Relaxed surfaces of H2C5Si5 (P3m1)

Miller indices refer to the conventional cell with roughly a = 3.1 Å, c = 14.9 Å. A slab's termination, or an adsorbate's site, needn't be the most stable one. Unless it was free, the lattice is the bulk crystal's, which may come from another functional.

A (0001) slab (5 C, 2 H and 5 Si atoms), relaxed in r2SCAN+rVV10 with the first 4 atoms held:
12
Lattice="3.0807 0 0 -1.5404 2.668 0 0 0 26.9417" pbc="T T F"
Si 1.54 0.889 11.05
C 1.54 0.889 12.946
Si 0 0 13.567
C 0 0 15.468
H 0 0 6.846
C 0 0 7.947
Si 0 1.779 8.536
C 0 1.779 10.422
Si 1.54 0.889 16.092
C 1.54 0.889 17.977
Si 0 1.779 18.594
H 0 1.779 20.085

A (11-20) slab (35 C, 14 H and 35 Si atoms), relaxed in r2SCAN+rVV10:
84
Lattice="5.336 0 0 0 14.9496 0 0 0 22.9622" pbc="T T F"
H 1.067 11.965 5.685
C 0.059 1.111 6.828
C 3.527 11.141 6.832
H 0.095 0.015 6.874
C 1.835 3.625 6.872
C 3.618 6.123 6.85
C 0.037 8.633 6.916
Si 1.809 11.484 6.868
Si 1.628 1.857 7.065
Si 3.419 4.358 7.092
Si 5.198 6.868 7.108
Si 3.778 9.395 7.073
Si 4.503 1.706 8.306
Si 0.932 4.244 8.342
Si 2.727 6.758 8.34
Si 4.408 11.787 8.344
H 4.403 13.278 8.348
H 2.682 0.025 8.385
C 2.728 1.122 8.361
C 4.507 3.608 8.377
C 0.957 6.142 8.395
C 2.704 8.657 8.389
Si 0.933 9.257 8.392
C 0.87 11.203 8.395
H 0.033 0.063 9.928
C 0.022 1.165 9.925
Si 1.806 1.733 9.934
C 1.809 3.635 9.932
Si 3.593 4.238 9.944
C 3.597 6.149 9.934
C 3.574 11.187 9.936
Si 1.796 11.79 9.949
H 1.786 13.283 9.947
Si 0.042 6.76 9.955
C 0.049 8.676 9.953
Si 3.605 9.288 9.958
H 2.701 0.055 11.481
C 2.704 1.156 11.481
Si 4.489 1.723 11.481
C 4.489 3.625 11.481
Si 0.935 4.231 11.481
C 0.941 6.139 11.481
Si 2.719 6.752 11.481
C 2.706 8.664 11.481
Si 0.93 9.283 11.481
C 0.903 11.179 11.481
Si 4.46 11.797 11.481
H 4.472 13.291 11.481
H 0.033 0.063 13.034
C 0.022 1.165 13.037
Si 1.806 1.733 13.028
C 1.809 3.635 13.03
Si 3.593 4.238 13.019
C 3.597 6.149 13.028
Si 0.042 6.76 13.007
C 0.049 8.676 13.009
Si 3.605 9.288 13.005
C 3.574 11.187 13.026
Si 1.796 11.79 13.013
H 1.786 13.283 13.015
H 2.682 0.025 14.577
C 2.728 1.122 14.601
C 4.507 3.608 14.585
Si 0.932 4.244 14.621
C 0.957 6.142 14.567
Si 2.727 6.758 14.622
C 2.704 8.657 14.573
Si 0.933 9.257 14.571
C 0.87 11.203 14.567
Si 4.408 11.787 14.618
H 4.403 13.278 14.614
Si 4.503 1.706 14.656
Si 1.628 1.857 15.898
Si 3.419 4.358 15.871
Si 5.198 6.868 15.854
Si 3.778 9.395 15.889
C 0.037 8.633 16.046
H 0.095 0.015 16.088
C 0.059 1.111 16.134
C 1.835 3.625 16.09
C 3.618 6.123 16.112
C 3.527 11.141 16.13
Si 1.809 11.484 16.095
H 1.067 11.965 17.278

A (01-11) slab (40 C, 16 H and 40 Si atoms), relaxed in r2SCAN+rVV10 with the first 38 atoms held:
96
Lattice="6.1615 0 0 -1.5404 15.1858 0 0 0 24.2319" pbc="T T F"
C 1.54 1.571 10.477
C 4.621 1.571 10.477
C 1.54 11.745 10.468
C 4.621 11.745 10.468
H 1.54 0.487 10.671
H 4.621 0.487 10.671
Si 1.54 9.878 10.802
Si 4.621 9.878 10.802
C 0 4.161 10.919
C 3.081 4.161 10.919
Si 0 2.294 11.252
Si 3.081 2.294 11.252
C 1.54 6.791 11.353
C 4.621 6.791 11.353
Si 1.54 4.925 11.686
Si 4.621 4.925 11.686
C 0 9.43 11.785
C 3.081 9.43 11.785
H 1.54 14.128 11.85
H 4.621 14.128 11.85
Si 0 7.559 12.119
Si 3.081 7.559 12.119
Si 1.54 12.654 12.113
Si 4.621 12.654 12.113
C 0 2.04 13.104
C 3.081 2.04 13.104
C 0 12.214 13.095
C 3.081 12.214 13.095
H 0 0.956 13.297
H 3.081 0.956 13.297
Si 0 10.347 13.428
Si 3.081 10.347 13.428
C 1.54 4.63 13.545
C 4.621 4.63 13.545
Si 1.54 2.763 13.878
Si 4.621 2.763 13.878
C 0 7.259 13.979
C 3.081 7.259 13.979
H 0 0.843 6.817
H 3.081 0.843 6.817
Si 1.54 11.803 6.773
Si 4.621 11.803 6.773
C 0 1.319 7.793
C 3.081 1.319 7.793
C 0 11.185 7.781
C 3.081 11.185 7.781
Si 0 9.417 8.356
Si 3.081 9.417 8.356
C 1.54 3.699 8.528
C 4.621 3.699 8.528
Si 1.541 1.868 8.612
Si 4.621 1.868 8.612
C 0 6.398 8.77
C 3.081 6.398 8.77
Si 0 4.569 8.925
Si 3.081 4.569 8.925
H 0 13.594 9.099
H 3.081 13.594 9.099
C 1.54 8.934 9.18
C 4.621 8.934 9.18
Si 1.54 7.051 9.448
Si 4.621 7.051 9.448
Si 0 12.145 9.469
Si 3.081 12.145 9.469
Si 0 5.398 14.314
Si 3.081 5.398 14.314
C 1.54 9.911 14.389
C 4.621 9.911 14.389
H -0.001 14.612 14.436
H 3.08 14.612 14.436
Si 1.54 8.055 14.723
Si 4.621 8.055 14.723
Si 0 13.137 14.733
Si 3.081 13.137 14.733
C 1.54 12.692 15.678
C 4.621 12.692 15.678
C 1.542 2.438 15.815
C 4.622 2.438 15.815
H 1.542 1.352 15.938
H 4.622 1.352 15.938
Si 1.54 10.847 16.101
Si 4.621 10.847 16.101
Si 0.002 3.303 16.241
Si 3.082 3.303 16.241
C -0.002 5.088 16.225
C 3.079 5.088 16.225
C 1.54 7.694 16.647
C 4.621 7.694 16.647
H 1.54 13.228 16.638
H 4.621 13.228 16.638
C 0 10.321 16.918
C 3.081 10.321 16.918
Si 1.538 5.853 17.142
Si 4.619 5.853 17.142
Si 0 8.605 17.088
Si 3.08 8.605 17.088

A (10-11) slab (40 C, 16 H and 40 Si atoms), relaxed in r2SCAN+rVV10 with the first 38 atoms held:
96
Lattice="6.1615 0 0 1.5404 15.1858 0 0 0 24.2351" pbc="T T F"
Si 1.54 3.362 10.47
Si 4.621 3.362 10.47
H 1.54 14.267 10.61
H 4.621 14.267 10.61
C 3.081 0.165 10.803
C 6.161 0.165 10.803
C 1.54 5.228 10.803
C 4.621 5.228 10.803
Si 3.081 10.935 10.919
Si 6.161 10.935 10.919
H 3.081 12.41 11.182
H 6.161 12.41 11.182
Si 1.54 8.316 11.355
Si 4.621 8.316 11.355
C 1.54 10.183 11.688
C 4.621 10.183 11.688
Si 1.54 0.575 11.78
Si 4.621 0.575 11.78
Si 3.081 5.684 11.788
Si 6.161 5.684 11.788
C 1.54 2.442 12.113
C 4.621 2.442 12.113
C 3.081 7.555 12.122
C 6.161 7.555 12.122
Si 3.081 2.894 13.097
Si 6.161 2.894 13.097
H 3.081 13.798 13.236
H 6.161 13.798 13.236
C 3.081 4.759 13.43
C 6.161 4.759 13.43
C 3.081 14.882 13.43
C 6.161 14.882 13.43
Si 1.54 10.466 13.545
Si 4.621 10.466 13.545
H 1.54 11.941 13.808
H 4.621 11.941 13.808
Si 3.081 7.847 13.981
Si 6.161 7.847 13.981
H 1.573 11.547 6.865
H 4.654 11.547 6.865
H 1.522 0.473 7.208
H 4.603 0.473 7.208
C 1.511 2.68 7.47
C 4.592 2.68 7.47
Si 3.048 3.671 7.83
Si 6.129 3.671 7.83
C 1.546 1.216 8.013
C 4.627 1.216 8.013
Si 1.584 10.627 8.034
Si 4.665 10.627 8.034
C 3.063 5.466 8.202
C 6.144 5.466 8.202
Si 3.042 8.682 8.717
Si 6.123 8.682 8.717
Si 3.086 1.126 9.13
Si 6.167 1.126 9.13
Si 1.523 6.024 9.053
Si 4.604 6.024 9.053
C 3.118 10.578 9.089
C 6.199 10.578 9.089
C 1.508 7.894 9.479
C 4.589 7.894 9.479
C 3.083 2.895 9.616
C 6.164 2.895 9.616
C 3.081 9.719 14.29
C 6.162 9.719 14.29
Si 3.081 0.123 14.409
Si 6.162 0.123 14.409
Si 1.54 5.243 14.405
Si 4.621 5.243 14.405
C 3.081 1.977 14.701
C 6.161 1.977 14.701
C 1.54 7.082 14.739
C 4.621 7.082 14.739
Si 1.54 2.363 15.674
Si 4.621 2.363 15.674
C 1.54 4.167 16.141
C 4.621 4.167 16.141
Si 3.081 10.006 16.21
Si 6.161 10.006 16.21
C 1.54 14.644 16.229
C 4.621 14.644 16.229
H 1.54 13.551 16.276
H 4.621 13.551 16.276
H 3.08 11.496 16.403
H 6.161 11.496 16.403
Si 1.54 7.395 16.699
Si 4.621 7.395 16.699
C 1.54 9.222 16.774
C 4.621 9.222 16.774
Si 1.54 0.285 16.87
Si 4.621 0.285 16.87
Si 3.08 4.892 16.861
Si 6.161 4.892 16.861
C 3.08 6.567 17.232
C 6.161 6.567 17.232
